Relaxed structures from a DFT study of Sn(NMe2)4 adsorbed on AlN(0001), with NH2 on three in four of the top Al atoms and NH3 on the rest

They can include metastable forms and reference structures, such as a clean host or a free molecule. Learned potentials proposed many of the starting structures, and made any amorphous part.

A slab (Al48C8H60N64Sn), relaxed in r2SCAN+rVV10 with the first 57 atoms held:
181
Lattice="10.7517 0 0 -5.3759 9.3113 0 0 0 36" pbc="T T F"
H 1.787 0.009 5
H -0.886 1.552 5
H 1.786 3.095 5
H 7.163 3.113 5
H 4.49 4.656 5
H 1.787 6.216 5
H 7.163 6.199 5
H -0.885 7.759 5
H 1.787 9.303 5
N 7.169 0.002 6.022
N 4.48 1.552 6.023
N 9.854 1.552 6.022
N 1.793 3.106 6.022
N 7.169 3.103 6.022
N -0.896 4.656 6.023
N 4.478 4.656 6.022
N -3.583 6.209 6.023
N 1.793 6.206 6.022
N -0.897 7.76 6.023
N 4.48 7.759 6.023
N -3.583 9.31 6.023
Al 3.621 0.063 6.587
Al 0.896 1.552 6.617
Al 6.199 1.552 6.587
Al 3.62 3.041 6.587
Al -1.755 3.167 6.587
Al 0.823 4.656 6.587
Al 6.272 4.656 6.617
Al -1.755 6.144 6.587
Al 3.62 6.271 6.587
Al 0.896 7.76 6.617
Al 6.199 7.759 6.587
Al 3.621 9.248 6.587
N 3.584 0 8.482
N 8.96 0 8.482
N 0.896 1.552 8.482
N 6.272 1.552 8.482
N -1.792 3.104 8.482
N 3.584 3.104 8.482
N 0.896 4.656 8.482
N 6.272 4.656 8.482
N -1.792 6.207 8.482
N 3.584 6.207 8.482
N -4.48 7.759 8.482
N 0.896 7.759 8.482
Al 1.792 0 9.07
Al 7.168 0 9.07
Al -0.896 1.552 9.07
Al 4.48 1.552 9.07
Al 1.792 3.104 9.07
Al 7.168 3.104 9.07
Al -0.896 4.656 9.07
Al 4.48 4.656 9.07
Al -3.584 6.207 9.07
Al 1.792 6.207 9.07
Al -0.896 7.759 9.07
Al 4.48 7.759 9.07
N 1.79 0.008 10.946
N 4.484 4.651 10.95
N 7.162 6.202 10.945
N -0.889 7.757 10.945
N -0.892 1.549 10.952
N 4.48 1.554 10.959
N 1.786 3.103 10.95
N 7.169 3.108 10.952
N -0.895 4.654 10.959
N 1.793 6.213 10.95
N 4.478 7.759 10.957
N 1.787 9.31 10.951
Al 8.953 0.004 11.566
Al 0.896 1.555 11.586
Al 6.278 1.556 11.567
Al 3.574 3.107 11.566
Al 8.96 3.096 11.567
Al 0.904 4.661 11.566
Al 6.271 4.654 11.583
Al -1.798 6.212 11.553
Al 3.585 6.198 11.563
Al -4.473 7.762 11.551
Al 0.897 7.76 11.582
Al -1.794 9.303 11.552
N 3.563 3.101 13.449
N 0.903 4.675 13.45
N -1.805 6.213 13.428
N 3.597 6.191 13.446
N -4.469 7.767 13.425
N -1.792 9.297 13.427
N 0.897 1.556 13.467
N 6.275 1.563 13.452
N -1.784 3.094 13.452
N 6.271 4.654 13.462
N 0.897 7.76 13.462
N 3.571 9.309 13.451
Al 4.471 1.544 13.961
Al -0.899 4.665 13.962
Al 4.489 7.757 13.96
Al 1.799 0.003 14.065
Al 7.154 0.005 14.091
Al 9.858 1.537 14.091
Al 1.77 3.117 14.095
Al 7.178 3.112 14.091
Al 4.485 4.631 14.083
Al 1.811 6.224 14.082
Al 7.159 6.213 14.065
Al -0.898 7.75 14.064
N 1.857 0.083 15.929
N 7.002 0.051 15.937
N 9.879 1.375 15.936
N 4.417 1.472 15.886
N 1.588 3.128 15.936
N 7.295 3.216 15.937
N 4.529 4.434 15.925
N -0.931 4.749 15.892
N 7.038 6.223 15.927
N 1.936 6.369 15.925
N -0.861 7.644 15.929
N 4.559 7.73 15.886
H 0.985 0.517 16.234
H 5.204 0.896 16.207
H 3.517 1.036 16.171
H 4.509 2.429 16.242
H -0.139 4.203 16.245
H -1.82 4.347 16.213
H 7.063 5.253 16.238
H -0.871 5.754 16.163
H 5.395 7.175 16.168
H 3.682 7.313 16.222
H -0.042 8.164 16.244
H 4.65 8.696 16.22
H 7.166 0.917 16.428
H 9.04 1.089 16.418
H 1.803 2.279 16.443
H 7.95 2.63 16.431
H 3.659 4.206 16.388
H 2.46 5.666 16.426
H 1.087 6.543 16.448
H -2.93 6.651 16.406
H -1.633 8.107 16.395
H -3.528 8.493 16.393
H -0.372 2.07 16.475
H 6.435 3.313 16.464
H 1.781 3.91 16.546
H 5.032 5.1 16.497
H 1.981 8.579 16.472
H 3.316 2.578 18.299
H 3.494 6.501 18.296
H -0.128 3.462 18.397
H -0.005 5.907 18.355
H 5.067 2.618 18.578
H 5.243 6.345 18.56
H 4.136 1.157 18.96
C 4.105 2.256 18.983
C 4.308 6.757 18.976
H 4.414 7.852 18.97
N 1.465 4.617 19.138
H 1.348 6.726 19.145
H 1.143 2.53 19.201
C 0.576 3.463 19.239
C 0.691 5.855 19.201
H 0.086 5.943 20.12
H -0.029 3.459 20.162
N 3.839 2.727 20.326
N 4.017 6.289 20.315
Sn 2.976 4.557 20.536
H 5.89 2.742 20.931
H 6.063 6.105 20.908
C 5.108 6.545 21.238
H 4.974 1.281 21.336
C 4.901 2.373 21.25
H 5.267 7.627 21.338
H 4.694 2.775 22.244
H 4.875 6.148 22.228
N 2.465 4.587 22.495
H 2.208 2.506 22.583
H 2.419 6.683 22.577
H 0.78 3.426 23.095
C 1.882 3.409 23.104
C 2.003 5.819 23.1
H 0.905 5.912 23.09
H 2.196 3.324 24.154
H 2.322 5.874 24.15

A slab (Al48C8H60N64Sn), relaxed in r2SCAN+rVV10 with the first 57 atoms held:
181
Lattice="10.7517 0 0 -5.3759 9.3113 0 0 0 36" pbc="T T F"
H 1.787 0.009 5
H -0.886 1.552 5
H 1.786 3.095 5
H 7.163 3.113 5
H 4.49 4.656 5
H 1.787 6.216 5
H 7.163 6.199 5
H -0.885 7.759 5
H 1.787 9.303 5
N 7.169 0.002 6.022
N 4.48 1.552 6.023
N 9.854 1.552 6.022
N 1.793 3.106 6.022
N 7.169 3.103 6.022
N -0.896 4.656 6.023
N 4.478 4.656 6.022
N -3.583 6.209 6.023
N 1.793 6.206 6.022
N -0.897 7.76 6.023
N 4.48 7.759 6.023
N -3.583 9.31 6.023
Al 3.621 0.063 6.587
Al 0.896 1.552 6.617
Al 6.199 1.552 6.587
Al 3.62 3.041 6.587
Al -1.755 3.167 6.587
Al 0.823 4.656 6.587
Al 6.272 4.656 6.617
Al -1.755 6.144 6.587
Al 3.62 6.271 6.587
Al 0.896 7.76 6.617
Al 6.199 7.759 6.587
Al 3.621 9.248 6.587
N 3.584 0 8.482
N 8.96 0 8.482
N 0.896 1.552 8.482
N 6.272 1.552 8.482
N -1.792 3.104 8.482
N 3.584 3.104 8.482
N 0.896 4.656 8.482
N 6.272 4.656 8.482
N -1.792 6.207 8.482
N 3.584 6.207 8.482
N -4.48 7.759 8.482
N 0.896 7.759 8.482
Al 1.792 0 9.07
Al 7.168 0 9.07
Al -0.896 1.552 9.07
Al 4.48 1.552 9.07
Al 1.792 3.104 9.07
Al 7.168 3.104 9.07
Al -0.896 4.656 9.07
Al 4.48 4.656 9.07
Al -3.584 6.207 9.07
Al 1.792 6.207 9.07
Al -0.896 7.759 9.07
Al 4.48 7.759 9.07
N 1.792 0.006 10.947
N -0.89 1.55 10.949
N 7.167 3.109 10.949
N 7.162 6.204 10.947
N -0.89 7.757 10.948
N 1.787 9.308 10.948
N 4.48 1.554 10.958
N 1.788 3.104 10.953
N -0.894 4.655 10.957
N 4.483 4.653 10.954
N 1.792 6.212 10.953
N 4.479 7.758 10.957
Al 8.954 0.004 11.558
Al 0.898 1.553 11.582
Al 6.278 1.555 11.561
Al 3.578 3.107 11.57
Al 8.959 3.098 11.558
Al 0.902 4.66 11.57
Al 6.271 4.655 11.584
Al -1.799 6.211 11.555
Al 3.583 6.202 11.567
Al -4.473 7.763 11.556
Al 0.897 7.759 11.584
Al -1.792 9.305 11.556
N 8.949 0.001 13.436
N 6.278 1.56 13.442
N -1.788 3.095 13.437
N -1.807 6.208 13.43
N -4.471 7.771 13.434
N -1.788 9.301 13.433
N 0.899 1.555 13.462
N 3.57 3.1 13.458
N 0.898 4.67 13.459
N 6.271 4.655 13.465
N 3.592 6.201 13.453
N 0.898 7.759 13.465
Al 4.483 1.544 13.975
Al -0.906 4.658 13.972
Al 4.485 7.766 13.97
Al 1.803 0.007 14.071
Al 7.161 0.01 14.084
Al 9.854 1.54 14.068
Al 1.774 3.109 14.091
Al 7.182 3.104 14.081
Al 4.483 4.642 14.081
Al 1.804 6.221 14.09
Al 7.157 6.214 14.071
Al -0.898 7.746 14.063
N 1.891 0.101 15.934
N 9.923 1.428 15.914
N 4.482 1.454 15.911
N 1.615 3.16 15.94
N 7.212 3.242 15.928
N 4.511 4.497 15.926
N -0.987 4.7 15.905
N 1.926 6.328 15.938
N 7.038 6.255 15.934
N -0.866 7.619 15.92
N 4.562 7.814 15.902
N 1.653 9.295 15.93
H 5.301 0.884 16.186
H 3.596 0.996 16.203
H 6.28 3.527 16.231
H -1.886 4.266 16.184
H -0.946 5.697 16.197
H 5.408 7.288 16.197
H 4.628 8.813 16.171
H 1.056 0.57 16.279
H -0.173 2.108 16.29
H 4.567 2.393 16.303
H -0.206 4.164 16.29
H 7.041 5.301 16.287
H 3.711 7.406 16.293
H -0.031 8.098 16.25
H 1.909 8.38 16.293
H 1.782 4.045 16.398
H 3.676 4.168 16.389
H 2.615 5.745 16.393
H -2.911 6.676 16.388
H -1.619 8.107 16.39
H -3.516 8.509 16.395
H 9.073 1.491 16.454
H 1.972 2.411 16.519
H 4.969 5.186 16.507
H 1.1 6.387 16.519
H 7.407 0.674 16.562
H 7.515 2.523 16.569
H 0.571 8.885 18.248
H 9.666 0.337 18.313
H -1.1 2.755 18.327
H 5.999 3.542 18.318
H 4.28 3.295 18.693
H -1.137 8.962 18.723
N 8.074 1.531 18.993
H 8.291 3.632 19.046
H -0.209 7.48 18.989
C -0.144 8.577 19.015
H 2.925 8.743 18.994
C 8.91 0.332 19.107
C 8.904 2.731 19.129
C 5.221 3.748 19.056
H 5.066 4.836 19.077
H 9.447 0.265 20.068
H -1.297 2.774 20.084
N 0.282 9.029 20.324
N 5.617 3.274 20.365
Sn 6.617 1.503 20.465
H 3.617 3.041 21.094
H -1.69 9.093 21.148
C 4.585 3.498 21.362
C -0.681 8.701 21.359
H 4.411 4.576 21.482
H -0.771 7.611 21.453
H 4.893 3.098 22.33
H -0.359 9.095 22.325
N 7.311 1.491 22.363
H 2.134 8.715 22.413
H 7.407 3.582 22.471
C 7.876 0.288 22.937
H 8.978 0.276 22.893
H 8.917 2.77 22.927
C 7.817 2.702 22.97
H 7.594 0.195 23.995
H 7.533 2.752 24.031

A slab (Al48C8H60N64Sn), relaxed in r2SCAN+rVV10 with the first 57 atoms held:
181
Lattice="10.7517 0 0 -5.3759 9.3113 0 0 0 36" pbc="T T F"
H 1.787 0.009 5
H -0.886 1.552 5
H 1.786 3.095 5
H 7.163 3.113 5
H 4.49 4.656 5
H 1.787 6.216 5
H 7.163 6.199 5
H -0.885 7.759 5
H 1.787 9.303 5
N 7.169 0.002 6.022
N 4.48 1.552 6.023
N 9.854 1.552 6.022
N 1.793 3.106 6.022
N 7.169 3.103 6.022
N -0.896 4.656 6.023
N 4.478 4.656 6.022
N -3.583 6.209 6.023
N 1.793 6.206 6.022
N -0.897 7.76 6.023
N 4.48 7.759 6.023
N -3.583 9.31 6.023
Al 3.621 0.063 6.587
Al 0.896 1.552 6.617
Al 6.199 1.552 6.587
Al 3.62 3.041 6.587
Al -1.755 3.167 6.587
Al 0.823 4.656 6.587
Al 6.272 4.656 6.617
Al -1.755 6.144 6.587
Al 3.62 6.271 6.587
Al 0.896 7.76 6.617
Al 6.199 7.759 6.587
Al 3.621 9.248 6.587
N 3.584 0 8.482
N 8.96 0 8.482
N 0.896 1.552 8.482
N 6.272 1.552 8.482
N -1.792 3.104 8.482
N 3.584 3.104 8.482
N 0.896 4.656 8.482
N 6.272 4.656 8.482
N -1.792 6.207 8.482
N 3.584 6.207 8.482
N -4.48 7.759 8.482
N 0.896 7.759 8.482
Al 1.792 0 9.07
Al 7.168 0 9.07
Al -0.896 1.552 9.07
Al 4.48 1.552 9.07
Al 1.792 3.104 9.07
Al 7.168 3.104 9.07
Al -0.896 4.656 9.07
Al 4.48 4.656 9.07
Al -3.584 6.207 9.07
Al 1.792 6.207 9.07
Al -0.896 7.759 9.07
Al 4.48 7.759 9.07
N 1.791 0.007 10.947
N -0.891 1.549 10.95
N 7.169 3.11 10.95
N 7.162 6.203 10.945
N -0.889 7.757 10.945
N 4.48 1.554 10.957
N 1.787 3.102 10.952
N -0.894 4.655 10.958
N 4.483 4.652 10.952
N 1.794 6.212 10.951
N 4.478 7.758 10.959
N 1.788 9.309 10.951
Al 8.955 0.004 11.565
Al 0.895 1.554 11.585
Al 6.278 1.557 11.562
Al 3.576 3.107 11.567
Al 8.96 3.095 11.565
Al 0.904 4.661 11.566
Al 6.271 4.655 11.584
Al -1.798 6.213 11.552
Al 3.585 6.199 11.568
Al -4.473 7.762 11.554
Al 0.898 7.759 11.583
Al -1.792 9.304 11.553
N 6.276 1.567 13.443
N -1.784 3.093 13.447
N -1.805 6.213 13.427
N -4.47 7.768 13.43
N -1.787 9.299 13.427
N 3.574 9.31 13.448
N 0.894 1.554 13.466
N 3.567 3.099 13.453
N 0.903 4.673 13.451
N 6.271 4.656 13.463
N 3.596 6.193 13.455
N 0.898 7.759 13.463
Al 4.478 1.544 13.967
Al -0.9 4.663 13.959
Al 4.488 7.759 13.968
Al 1.804 0.005 14.062
Al 7.156 0.013 14.08
Al 9.854 1.538 14.097
Al 1.771 3.11 14.086
Al 7.18 3.113 14.087
Al 4.487 4.633 14.088
Al 1.807 6.223 14.087
Al 7.159 6.214 14.067
Al -0.896 7.748 14.066
N 7.011 0.009 15.921
N 1.892 0.096 15.922
N 9.917 1.408 15.942
N 4.459 1.458 15.898
N 1.599 3.163 15.932
N 7.29 3.221 15.932
N 4.534 4.448 15.933
N -0.955 4.737 15.881
N 7.04 6.236 15.931
N 1.941 6.34 15.935
N -0.859 7.63 15.93
N 4.579 7.772 15.9
H 1.05 0.57 16.245
H 5.27 0.884 16.18
H 3.567 1.005 16.186
H -1.855 4.327 16.175
H -0.9 5.737 16.168
H 5.417 7.223 16.183
H 4.681 8.757 16.184
H 4.548 2.407 16.271
H -0.182 4.187 16.262
H 7.06 5.27 16.255
H 3.717 7.384 16.288
H -0.032 8.128 16.256
H 1.936 8.44 16.33
H -0.244 2.094 16.401
H 7.87 2.568 16.437
H 6.412 3.34 16.423
H 1.788 4.04 16.395
H 3.682 4.18 16.404
H 2.618 5.746 16.392
H -2.92 6.661 16.399
H -1.623 8.106 16.395
H -3.519 8.511 16.395
H 7.337 0.761 16.509
H 9.132 1.199 16.541
H 1.937 2.403 16.509
H 5.04 5.106 16.511
H 1.118 6.416 16.517
H 10.532 0.009 18.299
H -1.664 3.471 18.306
H 6.037 1.577 18.376
H 1.475 8.612 18.434
H 0.05 3.845 18.577
H 1.39 0.572 18.772
H -1.195 5.057 18.929
C -0.971 3.983 18.978
H -4.419 8.177 18.968
C -4.809 9.203 19.048
N 7.901 0.979 19.137
C 6.702 1.811 19.217
H 6.962 2.87 19.158
H 3.05 8.247 19.162
C 2.162 8.877 19.245
H 6.12 1.651 20.141
H 1.654 8.629 20.193
N -1.123 3.494 20.334
N 0.045 0.136 20.378
Sn 9.3 1.498 20.562
H 0.871 3.991 20.936
H 1.91 0.81 21.174
C -0.18 4.116 21.247
H -0.373 5.195 21.306
C 1.085 0.111 21.389
H -3.855 8.416 21.453
H -0.287 3.701 22.251
H 0.676 0.361 22.37
N 8.749 1.333 22.503
H 7.991 3.287 22.582
H 3.835 8.598 22.585
C 8.584 0.021 23.095
H 6.817 2.044 23.054
C 7.881 2.33 23.094
H 2.166 8.975 23.052
H 8.877 0.038 24.154
H 8.135 2.481 24.152

A slab (Al48C8H60N64Sn), relaxed in r2SCAN+rVV10 with the first 57 atoms held:
181
Lattice="10.7517 0 0 -5.3759 9.3113 0 0 0 36" pbc="T T F"
H 1.787 0.009 5
H -0.886 1.552 5
H 1.786 3.095 5
H 7.163 3.113 5
H 4.49 4.656 5
H 1.787 6.216 5
H 7.163 6.199 5
H -0.885 7.759 5
H 1.787 9.303 5
N 7.169 0.002 6.022
N 4.48 1.552 6.023
N 9.854 1.552 6.022
N 1.793 3.106 6.022
N 7.169 3.103 6.022
N -0.896 4.656 6.023
N 4.478 4.656 6.022
N -3.583 6.209 6.023
N 1.793 6.206 6.022
N -0.897 7.76 6.023
N 4.48 7.759 6.023
N -3.583 9.31 6.023
Al 3.621 0.063 6.587
Al 0.896 1.552 6.617
Al 6.199 1.552 6.587
Al 3.62 3.041 6.587
Al -1.755 3.167 6.587
Al 0.823 4.656 6.587
Al 6.272 4.656 6.617
Al -1.755 6.144 6.587
Al 3.62 6.271 6.587
Al 0.896 7.76 6.617
Al 6.199 7.759 6.587
Al 3.621 9.248 6.587
N 3.584 0 8.482
N 8.96 0 8.482
N 0.896 1.552 8.482
N 6.272 1.552 8.482
N -1.792 3.104 8.482
N 3.584 3.104 8.482
N 0.896 4.656 8.482
N 6.272 4.656 8.482
N -1.792 6.207 8.482
N 3.584 6.207 8.482
N -4.48 7.759 8.482
N 0.896 7.759 8.482
Al 1.792 0 9.07
Al 7.168 0 9.07
Al -0.896 1.552 9.07
Al 4.48 1.552 9.07
Al 1.792 3.104 9.07
Al 7.168 3.104 9.07
Al -0.896 4.656 9.07
Al 4.48 4.656 9.07
Al -3.584 6.207 9.07
Al 1.792 6.207 9.07
Al -0.896 7.759 9.07
Al 4.48 7.759 9.07
N 1.79 0.005 10.948
N -0.889 1.552 10.949
N 7.165 3.108 10.947
N 7.165 6.204 10.948
N -0.891 7.758 10.949
N 1.789 9.306 10.947
N 4.479 1.552 10.957
N 1.789 3.102 10.953
N -0.894 4.657 10.957
N 4.483 4.653 10.953
N 1.792 6.21 10.953
N 4.481 7.757 10.956
Al 8.957 0.004 11.555
Al 0.899 1.553 11.585
Al 6.278 1.552 11.557
Al 3.579 3.106 11.569
Al 8.957 3.099 11.556
Al 0.901 4.657 11.571
Al 6.272 4.656 11.582
Al -1.797 6.212 11.561
Al 3.584 6.202 11.567
Al -4.473 7.761 11.56
Al 0.897 7.757 11.584
Al -1.794 9.305 11.559
N 8.956 0.003 13.431
N 6.279 1.551 13.434
N 8.956 3.099 13.432
N -1.802 6.21 13.441
N -4.471 7.765 13.44
N -1.792 9.301 13.438
N 0.901 1.556 13.466
N 3.576 3.099 13.455
N 0.898 4.662 13.459
N 6.272 4.656 13.462
N 3.592 6.202 13.453
N 0.898 7.755 13.464
Al 4.485 1.543 13.975
Al -0.905 4.654 13.978
Al 4.484 7.768 13.975
Al 1.798 0.007 14.076
Al 7.168 0.001 14.074
Al 9.852 1.549 14.064
Al 1.783 3.111 14.098
Al 7.171 3.102 14.073
Al 4.484 4.643 14.079
Al 1.806 6.213 14.089
Al 7.159 6.209 14.075
Al -0.893 7.752 14.069
N 7.106 0.005 15.936
N 1.864 0.069 15.941
N 4.521 1.471 15.913
N 9.882 1.491 15.921
N 1.669 3.114 15.945
N 7.204 3.156 15.936
N 4.519 4.508 15.923
N -0.99 4.664 15.918
N 7.058 6.234 15.94
N 1.87 6.323 15.934
N -0.874 7.662 15.93
N 4.52 7.827 15.913
H 5.373 0.95 16.198
H 3.666 0.99 16.237
H -0.066 2.051 16.211
H 6.317 3.562 16.237
H -1.871 4.192 16.201
H -0.978 5.649 16.232
H 5.363 7.323 16.233
H 1.816 8.345 16.24
H 4.55 8.824 16.199
H 1.055 0.544 16.327
H 4.565 2.426 16.278
H -0.193 4.152 16.301
H 7.04 5.297 16.328
H 3.668 7.391 16.278
H -0.064 8.134 16.32
H 7.89 0.462 16.386
H 9.101 1.946 16.379
H 7.211 2.248 16.386
H 3.653 4.259 16.38
H 0.988 6.421 16.42
H -2.886 6.655 16.387
H -1.653 8.139 16.37
H -3.551 8.466 16.377
H 2.022 2.319 16.463
H 1.802 3.938 16.515
H 4.985 5.218 16.472
H 2.452 5.707 16.482
H 0.498 2.678 18.297
H 4.128 3.453 18.384
H 4.067 5.883 18.38
H 0.477 6.593 18.381
H -1.226 2.755 18.707
H -1.246 6.344 18.723
H -0.311 1.267 18.985
C -0.246 2.363 19.031
H 2.794 2.534 19.11
N 2.539 4.63 19.102
C -0.316 6.806 19.099
H -0.475 7.893 19.098
C 3.392 3.444 19.198
C 3.35 5.842 19.209
H 2.719 6.732 19.152
H 3.961 3.389 20.141
H 3.938 5.896 20.141
N 0.132 2.795 20.362
N 0.066 6.354 20.422
Sn 1.068 4.588 20.555
H 8.886 2.839 21.124
H -1.94 6.13 21.139
H 9.796 1.351 21.423
C -0.864 2.443 21.357
C -0.976 6.596 21.405
H -1.153 7.675 21.5
H -0.572 2.814 22.342
H -0.675 6.217 22.384
H 1.917 2.476 22.509
N 1.713 4.564 22.473
H 1.817 6.656 22.592
H 3.391 3.349 22.972
C 2.29 3.359 23.032
H 3.332 5.837 23.018
C 2.233 5.771 23.078
H 2.023 3.262 24.093
H 1.966 5.814 24.143
